Relaxed structures: amorphous Al0.6Zn0.4O1.3 on GaN

The learned potential PET-MAD made the insulator by melting and quenching. DFT then relaxed each cell, the stacks only partly.

A periodic stack with two interfaces, and hydrogen caps where the channel is cut (Al36Ga120H18N120O87Zn24), relaxed in r2SCAN:
405
Lattice="9.5674 5.5237 0 -9.5674 5.5237 0 0 0 48.259" pbc="T T T"
Ga -9.496 5.533 0.04
Ga -6.403 5.509 0.029
Ga 3.209 5.517 0.007
Ga 6.411 5.532 0.029
Ga -1.615 2.73 0.095
Ga -1.573 8.297 0.056
Ga 4.797 8.263 0.066
N 3.184 1.884 0.547
N -4.784 4.603 0.631
N -1.603 4.606 0.565
N 4.812 4.612 0.644
N -3.176 7.336 0.627
N 0.022 7.379 0.641
N 0.016 1.864 0.681
N 1.585 4.629 0.654
N 8.015 4.638 0.65
N 3.204 7.343 0.66
N 6.377 7.346 0.707
N 1.609 10.102 0.689
Ga 0.005 1.845 2.613
Ga 3.188 1.852 2.558
Ga -4.779 4.606 2.579
Ga -1.599 4.613 2.559
Ga 1.591 4.608 2.591
Ga 4.786 4.605 2.591
Ga 7.979 4.611 2.597
Ga -3.189 7.355 2.573
Ga 0.007 7.368 2.586
Ga 3.187 7.362 2.596
Ga 6.375 7.359 2.63
Ga 1.596 10.119 2.61
N 0 0 3.237
N -4.784 2.762 3.237
N -1.595 2.762 3.237
N 1.595 2.762 3.237
N 4.784 2.762 3.237
N -6.378 5.524 3.237
N -3.189 5.524 3.237
N 0 5.524 3.237
N 3.189 5.524 3.237
N 6.378 5.524 3.237
N -1.595 8.286 3.237
N 1.595 8.286 3.237
Ga 0 0 5.194
Ga -4.784 2.762 5.194
Ga -1.595 2.762 5.194
Ga 1.595 2.762 5.194
Ga 4.784 2.762 5.194
Ga -6.378 5.524 5.194
Ga -3.189 5.524 5.194
Ga 0 5.524 5.194
Ga 3.189 5.524 5.194
Ga 6.378 5.524 5.194
Ga -1.595 8.286 5.194
Ga 1.595 8.286 5.194
N -3.189 1.841 5.835
N 0 1.841 5.835
N 3.189 1.841 5.835
N -7.973 4.603 5.835
N -4.784 4.603 5.835
N -1.595 4.603 5.835
N 1.595 4.603 5.835
N 4.784 4.603 5.835
N 7.973 4.603 5.835
N -3.189 7.365 5.835
N 0 7.365 5.835
N 3.189 7.365 5.835
Ga -3.189 1.841 7.792
Ga 0 1.841 7.792
Ga 3.189 1.841 7.792
Ga -7.973 4.603 7.792
Ga -4.784 4.603 7.792
Ga -1.595 4.603 7.792
Ga 1.595 4.603 7.792
Ga 4.784 4.603 7.792
Ga 7.973 4.603 7.792
Ga -3.189 7.365 7.792
Ga 0 7.365 7.792
Ga 3.189 7.365 7.792
N 0 0 8.432
N -4.784 2.762 8.432
N -1.595 2.762 8.432
N 1.595 2.762 8.432
N 4.784 2.762 8.432
N -6.378 5.524 8.432
N -3.189 5.524 8.432
N 0 5.524 8.432
N 3.189 5.524 8.432
N 6.378 5.524 8.432
N -1.595 8.286 8.432
N 1.595 8.286 8.432
Ga 0 0 10.389
Ga -4.784 2.762 10.389
Ga -1.595 2.762 10.389
Ga 1.595 2.762 10.389
Ga 4.784 2.762 10.389
Ga -6.378 5.524 10.389
Ga -3.189 5.524 10.389
Ga 0 5.524 10.389
Ga 3.189 5.524 10.389
Ga 6.378 5.524 10.389
Ga -1.595 8.286 10.389
Ga 1.595 8.286 10.389
N -3.189 1.841 11.029
N 0 1.841 11.029
N 3.189 1.841 11.029
N -7.973 4.603 11.029
N -4.784 4.603 11.029
N -1.595 4.603 11.029
N 1.595 4.603 11.029
N 4.784 4.603 11.029
N 7.973 4.603 11.029
N -3.189 7.365 11.029
N 0 7.365 11.029
N 3.189 7.365 11.029
H -3.189 1.841 12.049
H 0 1.841 12.049
H 3.189 1.841 12.049
H -7.973 4.603 12.049
H -1.595 4.603 12.049
H 4.784 4.603 12.049
H -3.189 7.365 12.049
H 0 7.365 12.049
H 3.189 7.365 12.049
H -3.189 1.841 16.009
H 0 1.841 16.009
H 3.189 1.841 16.009
H -7.973 4.603 16.009
H -1.595 4.603 16.009
H 4.784 4.603 16.009
H -3.189 7.365 16.009
H 0 7.365 16.009
H 3.189 7.365 16.009
N -3.189 1.841 17.029
N 0 1.841 17.029
N 3.189 1.841 17.029
N -7.973 4.603 17.029
N -4.784 4.603 17.029
N -1.595 4.603 17.029
N 1.595 4.603 17.029
N 4.784 4.603 17.029
N 7.973 4.603 17.029
N -3.189 7.365 17.029
N 0 7.365 17.029
N 3.189 7.365 17.029
Ga 0 0 17.669
Ga -4.784 2.762 17.669
Ga -1.595 2.762 17.669
Ga 1.595 2.762 17.669
Ga 4.784 2.762 17.669
Ga -6.378 5.524 17.669
Ga -3.189 5.524 17.669
Ga 0 5.524 17.669
Ga 3.189 5.524 17.669
Ga 6.378 5.524 17.669
Ga -1.595 8.286 17.669
Ga 1.595 8.286 17.669
N 0 0 19.626
N -4.784 2.762 19.626
N -1.595 2.762 19.626
N 1.595 2.762 19.626
N 4.784 2.762 19.626
N -6.378 5.524 19.626
N -3.189 5.524 19.626
N 0 5.524 19.626
N 3.189 5.524 19.626
N 6.378 5.524 19.626
N -1.595 8.286 19.626
N 1.595 8.286 19.626
Ga -3.189 1.841 20.266
Ga 0 1.841 20.266
Ga 3.189 1.841 20.266
Ga -7.973 4.603 20.266
Ga -4.784 4.603 20.266
Ga -1.595 4.603 20.266
Ga 1.595 4.603 20.266
Ga 4.784 4.603 20.266
Ga 7.973 4.603 20.266
Ga -3.189 7.365 20.266
Ga 0 7.365 20.266
Ga 3.189 7.365 20.266
N -3.189 1.841 22.223
N 0 1.841 22.223
N 3.189 1.841 22.223
N -7.973 4.603 22.223
N -4.784 4.603 22.223
N -1.595 4.603 22.223
N 1.595 4.603 22.223
N 4.784 4.603 22.223
N 7.973 4.603 22.223
N -3.189 7.365 22.223
N 0 7.365 22.223
N 3.189 7.365 22.223
Ga 0 0 22.863
Ga -4.784 2.762 22.863
Ga -1.595 2.762 22.863
Ga 1.595 2.762 22.863
Ga 4.784 2.762 22.863
Ga -6.378 5.524 22.863
Ga -3.189 5.524 22.863
Ga 0 5.524 22.863
Ga 3.189 5.524 22.863
Ga 6.378 5.524 22.863
Ga -1.595 8.286 22.863
Ga 1.595 8.286 22.863
N 0 0 24.82
N -4.784 2.762 24.82
N -1.595 2.762 24.82
N 1.595 2.762 24.82
N 4.784 2.762 24.82
N -6.378 5.524 24.82
N -3.189 5.524 24.82
N 0 5.524 24.82
N 3.189 5.524 24.82
N 6.378 5.524 24.82
N -1.595 8.286 24.82
N 1.595 8.286 24.82
Ga -4.793 4.597 25.441
Ga -1.592 4.608 25.437
Ga 7.97 4.604 25.446
Ga -3.194 1.848 25.46
Ga 0.006 1.844 25.485
Ga 3.178 1.837 25.5
Ga 1.591 4.602 25.493
Ga 4.792 4.609 25.475
Ga -3.195 7.366 25.455
Ga -0.008 7.367 25.455
Ga 3.194 7.363 25.477
Ga 1.601 10.122 25.46
N -3.201 1.88 27.395
N -4.819 4.582 27.364
N -1.603 4.618 27.357
N 4.818 4.625 27.437
N 7.966 4.61 27.372
N -3.234 7.346 27.401
N 3.192 7.346 27.441
N -0.048 7.376 27.389
N 1.605 10.095 27.404
N 0.005 1.831 27.479
N 3.143 1.828 27.483
N 1.575 4.602 27.465
Ga -3.228 5.485 27.939
Ga -1.604 2.796 28.009
Ga 6.418 5.583 28.045
Ga 1.562 8.224 28.02
Ga -1.646 8.283 28.034
Ga 0.005 11.005 27.989
Ga -4.793 2.779 28.092
Ga 4.767 2.773 28.05
Ga -6.369 5.481 28.081
Ga 3.196 5.513 28.069
Ga -0.043 5.551 28.069
Ga 1.56 2.775 28.181
O -1.565 3.083 29.831
O -3.372 5.343 29.791
O 6.93 5.921 29.834
O -2.073 8.573 29.801
O 0.083 10.59 29.838
O -4.642 2.809 29.94
O 4.578 2.778 29.891
O -6.402 4.989 29.902
O 3.279 5.34 29.919
O -0.343 5.703 29.861
O 1.477 8.163 29.872
O 1.619 2.939 30.109
Al 1.595 9.816 30.438
Al 7.989 4.621 30.48
Al 3.256 3.698 30.638
Zn -3.496 7.231 30.644
Al -1.752 4.773 30.685
Al -2.593 1.959 30.927
Al -4.687 4.472 30.974
Zn 4.114 6.805 31.002
Zn 0.948 6.634 31.115
Al 0.301 2.681 31.467
O -1.023 1.524 31.791
O -2.999 3.749 31.765
O -2.139 6.281 31.815
O -4.992 6.152 31.887
O -0.349 4.251 31.97
O 5.742 6.889 32.129
O 2.599 6.945 32.241
O -1.578 9.828 32.163
O 1.722 9.912 32.162
O 3.498 3.88 32.347
Zn -6.87 6.043 32.472
O -5.356 3.672 32.584
O 1.463 2.038 32.661
Zn -1.597 8.063 32.715
Al -1.027 5.486 33.011
O 0.008 6.923 33.008
Al 2.598 8.573 33.043
Al -3.849 2.859 33.112
Zn 8.61 5.816 33.25
Zn -4.378 6.994 33.46
Al 2.559 3.057 33.596
Zn 3.59 5.564 33.683
O -2.939 7.866 34.224
O -1.841 5.167 34.438
O -6.102 7.278 34.418
O 2.19 4.397 34.611
O 3.969 7.446 34.631
O 1.744 8.718 34.565
O -3.052 2.555 34.692
O 5.288 5.265 34.738
O 8.562 5.009 34.901
Zn 0.289 7.419 34.853
Zn 6.76 4.123 34.992
Al 5.446 6.853 35.41
Zn -2.427 6.551 35.703
Al 2.643 7.781 35.727
Zn -2.033 3.858 35.81
O 1.623 6.42 36.055
Al -6.493 7.197 36.186
O -0.954 7.61 36.224
Al 1.595 4.645 36.313
O 1.756 2.775 36.612
Al 8.723 5.121 36.664
O -7.085 5.696 36.655
O -0.266 4.218 36.756
O -3.151 5.208 36.864
O 7.073 4.48 37.011
O -5.244 8.014 37.137
O -0.735 1.232 37.184
O 5.227 6.981 37.166
O 3.007 8.608 37.206
Al 0.219 2.6 37.477
O 0.302 9.531 37.6
Al -7.532 4.496 37.753
Zn -3.446 8.371 37.811
Al -0.418 7.87 37.876
O 2.551 4.775 38.008
Zn 5.764 5.435 38.073
Al 4.248 7.975 38.265
Al 3.595 3.39 38.519
Al -3.603 5.178 38.523
Zn -0.572 5.002 38.697
O 0.544 6.639 38.744
O -1.956 7.661 38.675
O -4.281 3.624 38.967
O 0.211 3.236 39.118
O 5.087 4.086 39.132
Al 2.094 5.973 39.274
O -6.965 4.772 39.37
O -4.47 6.41 39.444
O 3.363 7.168 39.539
O -2.216 5.061 39.735
O 2.785 2.32 39.757
Al -6.122 6.15 40.07
Zn -2.745 7.108 40.33
Al 1.31 3.143 40.479
Zn -3.148 3.706 40.643
O 1.757 4.928 40.73
Zn 3.342 8.784 40.907
O -5.959 5.326 41.628
O 0.634 2.185 41.696
O -4.22 2.741 41.734
O -2.181 8.131 41.749
O 1.985 7.947 42.066
Zn 1.769 6.045 42.339
O -0.046 10.299 42.298
Zn 7.517 4.47 42.383
O 7.555 6.459 42.469
Al -0.198 1.007 42.596
Al -3.35 1.953 43.008
Al 0.887 8.988 42.979
Al -6.09 5.309 43.324
Al -1.96 7.547 43.391
O -2.539 5.965 43.729
O -0.207 7.825 43.781
O -7.585 4.444 44.052
O 2.016 5.273 44.078
O -2.729 9.037 44.078
O -4.926 4.408 44.248
O 5.331 6.521 44.214
O 0.325 1.286 44.289
O -6.423 6.742 44.296
O -2.697 2.978 44.354
Al -3.222 4.683 44.66
Zn 3.768 5.762 44.771
Al -7.802 5.874 45.18
Zn -6.128 3.545 45.642
Zn -4.983 6.669 45.635
Al 1.474 4.785 45.7
Al 6.271 7.23 45.659
Zn 0.089 7.625 45.682
Al -0.166 1.928 45.822
Al -2.955 9.279 45.765
O -3.434 5.435 46.294
O 1.059 3.135 46.36
O 6.438 5.467 46.393
O 0.162 5.74 46.38
O 1.783 8.286 46.407
O -4.389 8.379 46.394
O 0.5 0.43 46.54
O -1.724 2.24 46.539
O 3.03 5.193 46.464
O -6.459 5.438 46.455
O 4.914 8.014 46.504
O -1.526 8.5 46.495
Ga -3.209 5.507 48.123
Ga 1.556 2.821 48.249
Ga 4.833 2.794 48.227
Ga -0.002 5.558 48.229
Ga 1.639 8.279 48.235

A periodic stack with two interfaces, and hydrogen caps where the channel is cut (Al36Ga120H18N120O87Zn24), relaxed in r2SCAN:
405
Lattice="9.5674 5.5237 0 -9.5674 5.5237 0 0 0 48.2101" pbc="T T T"
Ga 3.192 5.544 0.001
Ga 6.388 5.547 0.042
Ga -3.166 5.58 -0.003
Ga -4.806 2.803 0.116
Ga 1.617 8.326 0.104
Ga -1.635 2.773 0.155
N 3.176 1.913 0.594
N 1.579 4.638 0.605
N 4.784 4.636 0.645
N -7.89 4.661 0.629
N -4.767 4.657 0.62
N 0.017 7.37 0.645
N -1.56 10.146 0.592
N -0.018 1.838 0.653
N -3.22 1.86 0.71
N -1.605 4.625 0.69
N -3.163 7.432 0.66
N 3.184 7.378 0.69
Ga 0.003 1.834 2.6
Ga 3.188 1.849 2.558
Ga -7.954 4.62 2.577
Ga -4.786 4.621 2.582
Ga -1.599 4.613 2.617
Ga 1.591 4.607 2.576
Ga 4.782 4.602 2.589
Ga -3.185 7.379 2.589
Ga -0.002 7.362 2.597
Ga 3.187 7.362 2.623
Ga 6.373 7.364 2.638
Ga -1.586 10.126 2.57
N 0 0 3.237
N -4.784 2.762 3.237
N -1.595 2.762 3.237
N 1.595 2.762 3.237
N 4.784 2.762 3.237
N -6.378 5.524 3.237
N -3.189 5.524 3.237
N 0 5.524 3.237
N 3.189 5.524 3.237
N 6.378 5.524 3.237
N -1.595 8.286 3.237
N 1.595 8.286 3.237
Ga 0 0 5.194
Ga -4.784 2.762 5.194
Ga -1.595 2.762 5.194
Ga 1.595 2.762 5.194
Ga 4.784 2.762 5.194
Ga -6.378 5.524 5.194
Ga -3.189 5.524 5.194
Ga 0 5.524 5.194
Ga 3.189 5.524 5.194
Ga 6.378 5.524 5.194
Ga -1.595 8.286 5.194
Ga 1.595 8.286 5.194
N -3.189 1.841 5.835
N 0 1.841 5.835
N 3.189 1.841 5.835
N -7.973 4.603 5.835
N -4.784 4.603 5.835
N -1.595 4.603 5.835
N 1.595 4.603 5.835
N 4.784 4.603 5.835
N 7.973 4.603 5.835
N -3.189 7.365 5.835
N 0 7.365 5.835
N 3.189 7.365 5.835
Ga -3.189 1.841 7.791
Ga 0 1.841 7.791
Ga 3.189 1.841 7.791
Ga -7.973 4.603 7.791
Ga -4.784 4.603 7.791
Ga -1.595 4.603 7.791
Ga 1.595 4.603 7.791
Ga 4.784 4.603 7.791
Ga 7.973 4.603 7.791
Ga -3.189 7.365 7.791
Ga 0 7.365 7.791
Ga 3.189 7.365 7.791
N 0 0 8.432
N -4.784 2.762 8.432
N -1.595 2.762 8.432
N 1.595 2.762 8.432
N 4.784 2.762 8.432
N -6.378 5.524 8.432
N -3.189 5.524 8.432
N 0 5.524 8.432
N 3.189 5.524 8.432
N 6.378 5.524 8.432
N -1.595 8.286 8.432
N 1.595 8.286 8.432
Ga 0 0 10.389
Ga -4.784 2.762 10.389
Ga -1.595 2.762 10.389
Ga 1.595 2.762 10.389
Ga 4.784 2.762 10.389
Ga -6.378 5.524 10.389
Ga -3.189 5.524 10.389
Ga 0 5.524 10.389
Ga 3.189 5.524 10.389
Ga 6.378 5.524 10.389
Ga -1.595 8.286 10.389
Ga 1.595 8.286 10.389
N -3.189 1.841 11.029
N 0 1.841 11.029
N 3.189 1.841 11.029
N -7.973 4.603 11.029
N -4.784 4.603 11.029
N -1.595 4.603 11.029
N 1.595 4.603 11.029
N 4.784 4.603 11.029
N 7.973 4.603 11.029
N -3.189 7.365 11.029
N 0 7.365 11.029
N 3.189 7.365 11.029
H -3.189 1.841 12.049
H 0 1.841 12.049
H 3.189 1.841 12.049
H -7.973 4.603 12.049
H -1.595 4.603 12.049
H 4.784 4.603 12.049
H -3.189 7.365 12.049
H 0 7.365 12.049
H 3.189 7.365 12.049
H -3.189 1.841 16.009
H 0 1.841 16.009
H 3.189 1.841 16.009
H -7.973 4.603 16.009
H -1.595 4.603 16.009
H 4.784 4.603 16.009
H -3.189 7.365 16.009
H 0 7.365 16.009
H 3.189 7.365 16.009
N -3.189 1.841 17.029
N 0 1.841 17.029
N 3.189 1.841 17.029
N -7.973 4.603 17.029
N -4.784 4.603 17.029
N -1.595 4.603 17.029
N 1.595 4.603 17.029
N 4.784 4.603 17.029
N 7.973 4.603 17.029
N -3.189 7.365 17.029
N 0 7.365 17.029
N 3.189 7.365 17.029
Ga 0 0 17.669
Ga -4.784 2.762 17.669
Ga -1.595 2.762 17.669
Ga 1.595 2.762 17.669
Ga 4.784 2.762 17.669
Ga -6.378 5.524 17.669
Ga -3.189 5.524 17.669
Ga 0 5.524 17.669
Ga 3.189 5.524 17.669
Ga 6.378 5.524 17.669
Ga -1.595 8.286 17.669
Ga 1.595 8.286 17.669
N 0 0 19.626
N -4.784 2.762 19.626
N -1.595 2.762 19.626
N 1.595 2.762 19.626
N 4.784 2.762 19.626
N -6.378 5.524 19.626
N -3.189 5.524 19.626
N 0 5.524 19.626
N 3.189 5.524 19.626
N 6.378 5.524 19.626
N -1.595 8.286 19.626
N 1.595 8.286 19.626
Ga -3.189 1.841 20.266
Ga 0 1.841 20.266
Ga 3.189 1.841 20.266
Ga -7.973 4.603 20.266
Ga -4.784 4.603 20.266
Ga -1.595 4.603 20.266
Ga 1.595 4.603 20.266
Ga 4.784 4.603 20.266
Ga 7.973 4.603 20.266
Ga -3.189 7.365 20.266
Ga 0 7.365 20.266
Ga 3.189 7.365 20.266
N -3.189 1.841 22.223
N 0 1.841 22.223
N 3.189 1.841 22.223
N -7.973 4.603 22.223
N -4.784 4.603 22.223
N -1.595 4.603 22.223
N 1.595 4.603 22.223
N 4.784 4.603 22.223
N 7.973 4.603 22.223
N -3.189 7.365 22.223
N 0 7.365 22.223
N 3.189 7.365 22.223
Ga 0 0 22.863
Ga -4.784 2.762 22.863
Ga -1.595 2.762 22.863
Ga 1.595 2.762 22.863
Ga 4.784 2.762 22.863
Ga -6.378 5.524 22.863
Ga -3.189 5.524 22.863
Ga 0 5.524 22.863
Ga 3.189 5.524 22.863
Ga 6.378 5.524 22.863
Ga -1.595 8.286 22.863
Ga 1.595 8.286 22.863
N 0 0 24.82
N -4.784 2.762 24.82
N -1.595 2.762 24.82
N 1.595 2.762 24.82
N 4.784 2.762 24.82
N -6.378 5.524 24.82
N -3.189 5.524 24.82
N 0 5.524 24.82
N 3.189 5.524 24.82
N 6.378 5.524 24.82
N -1.595 8.286 24.82
N 1.595 8.286 24.82
Ga 0 7.369 25.438
Ga 3.192 7.367 25.448
Ga -1.601 10.121 25.433
Ga -0.005 1.852 25.479
Ga 3.183 1.853 25.493
Ga -7.968 4.603 25.456
Ga -4.788 4.599 25.452
Ga -1.602 4.596 25.49
Ga 1.594 4.594 25.458
Ga 4.794 4.595 25.488
Ga 6.388 7.346 25.497
Ga -3.194 7.358 25.46
N -1.599 10.07 27.336
N -0.034 1.843 27.439
N -4.81 4.556 27.373
N 1.587 4.576 27.407
N -3.204 7.318 27.381
N 0.015 7.36 27.37
N 3.197 7.351 27.395
N 1.602 10.113 27.409
N 3.143 1.867 27.46
N -1.598 4.567 27.473
N 4.785 4.564 27.458
N 6.397 7.27 27.469
Ga -6.372 5.517 28.04
Ga -0.001 5.528 27.989
Ga 3.194 5.501 27.985
Ga -1.616 8.248 27.982
Ga 1.604 8.276 27.993
Ga 4.817 8.253 28.011
Ga -0.037 11.006 27.954
Ga -1.634 2.721 28.144
Ga 1.524 2.757 28.12
Ga -3.223 5.485 28.08
Ga -4.778 8.24 28.112
Ga 6.411 5.38 28.162
O -3.582 5.196 29.823
O 9.468 5.496 29.752
O 2.973 5.625 29.839
O 0.257 5.774 29.832
O 4.767 7.854 29.842
O -1.489 7.96 29.803
O 6.754 4.787 29.886
O -6.349 5.719 29.861
O -4.508 7.988 29.904
O 1.644 8.1 29.915
O -1.833 2.61 30.046
O 1.086 3.166 30.008
Al 3.21 7.3 30.521
Al 0.02 7.407 30.491
Al 1.573 4.79 30.586
Al -4.758 6.313 30.648
Zn -8.04 5.453 30.751
Al -2.937 8.624 30.913
Al 8.08 5.585 30.963
Al -3.463 2.354 31.085
Al -0.379 2.85 31.137
Zn -2.367 5.106 31.58
O -3.142 6.86 31.645
O -1.159 9.602 31.834
O -0.198 1.272 31.886
O 6.717 6.437 31.87
O -0.56 4.409 31.995
O -3.533 3.675 32.17
O 3.593 7.31 32.166
O 1.893 5.058 32.266
O -5.552 6.277 32.303
O 0.098 7.302 32.258
O 1.647 10.025 32.426
O 5.81 3.471 32.498
Al 0.17 9.029 32.849
Al -4.132 7.304 33.136
Zn 5.93 5.25 33.23
Al 0.374 5.668 33.173
Al 3.018 6.127 33.281
Al -6.705 5.435 33.361
Zn -0.426 0.511 33.657
Zn -4.053 3.917 33.954
O -3.259 5.896 34.067
O 4.274 5.388 34.182
O 1.642 6.48 34.278
O -0.216 9.709 34.405
O -5.124 7.623 34.545
O -5.877 4.493 34.625
O -0.533 5.342 34.711
O -7.76 6.132 34.698
O -0.531 2.118 34.774
O 7.195 5.643 34.875
Zn 4.046 3.819 35.21
Al -1.966 6.157 35.24
Al -2.127 1.806 35.495
Al 1.055 2.026 35.482
O -3.381 3.013 35.467
Al -1.585 9.653 35.529
O -1.928 7.913 35.584
O 2.1 3.4 35.748
Zn 1.274 5.253 35.74
Zn -4.623 6.159 35.667
Al -7.021 4.952 35.977
O 5.225 3.615 36.799
O -2.869 5.727 36.767
O 1.74 9.224 36.882
O -5.994 5.954 36.99
O 0.954 1.459 37.169
O -1.836 1.992 37.228
Zn -3.059 7.7 37.228
Zn -3.254 3.749 37.311
O 2.125 5.751 37.346
O -1.416 10.013 37.259
Zn 2.841 2.133 37.418
Zn 2.378 7.577 37.554
Zn 0.154 9.275 37.985
Al -0.341 2.059 38.176
Zn 7.177 5.865 38.296
Al 5.02 4.082 38.436
O 0.151 3.598 38.807
Zn 1.929 4.581 38.814
O 3.491 3.191 38.923
O 5.41 5.671 38.97
O -3.855 3.347 39.063
O -3.512 8.195 39.212
O -0.005 7.876 39.26
O -0.948 1.027 39.442
O 2.795 7.598 39.44
Zn 4.691 7.377 39.779
Zn -1.727 7.371 40.005
Al 1.31 7.164 40.218
Al -5.013 7.78 40.205
Al -0.298 4.344 40.34
O -1.731 5.359 40.35
Zn -3.621 4.701 40.358
O 1.109 5.418 40.448
O -4.936 6.141 40.709
Al -0.913 1.137 41.164
O -0.153 2.878 41.514
O 4.227 3.33 41.457
O 0.149 10.936 41.651
O 4.364 7.364 41.84
O -1.513 7.785 41.892
O 1.372 7.771 41.912
O 7.092 6.82 41.966
O -3.468 4.678 42.475
Zn -5.284 5.771 42.603
Zn -2.503 6.326 42.601
Al 2.999 8.192 42.59
O -6.737 4.439 42.817
Al 5.548 6.445 42.819
Al -0.124 7.972 42.895
Zn -2.413 3.151 43.013
Al -8.388 5.157 42.96
Al 0.735 2.853 43.096
Al 3.894 3.484 43.1
O 2.113 3.969 43.382
O 4.873 4.932 43.62
O 1.264 1.256 43.699
Zn 1.57 5.748 43.863
O -5.401 7.377 43.889
O 0.346 9.369 43.948
O -0.635 3.441 44.062
O -0.149 6.649 44.108
O 2.84 7.271 44.106
O 6.012 7.515 44.167
O -2.836 7.011 44.366
Al -4.384 6.958 45.386
Zn 1.896 1.157 45.527
Al -1.503 6.59 45.47
Zn 4.915 4.742 45.557
Al 0.316 9.179 45.702
Al -3.301 1.947 45.845
Al -0.415 3.585 45.776
Al 3.175 7.427 45.793
O 5.004 2.971 46.35
O -5.982 6.055 46.265
O -1.052 8.179 46.339
O 1.071 2.803 46.375
O -9.166 5.292 46.359
O -0.421 5.287 46.356
O 3.263 5.746 46.366
O 6.315 5.814 46.432
O -3.084 5.989 46.443
O 1.756 8.32 46.424
O -1.865 2.799 46.485
O 4.697 8.143 46.453
Ga -6.295 5.611 48.062
Ga 1.549 2.8 48.185
Ga 4.809 2.81 48.179
Ga -9.51 5.541 48.162
Ga -0.033 5.535 48.199
Ga -1.565 8.301 48.173
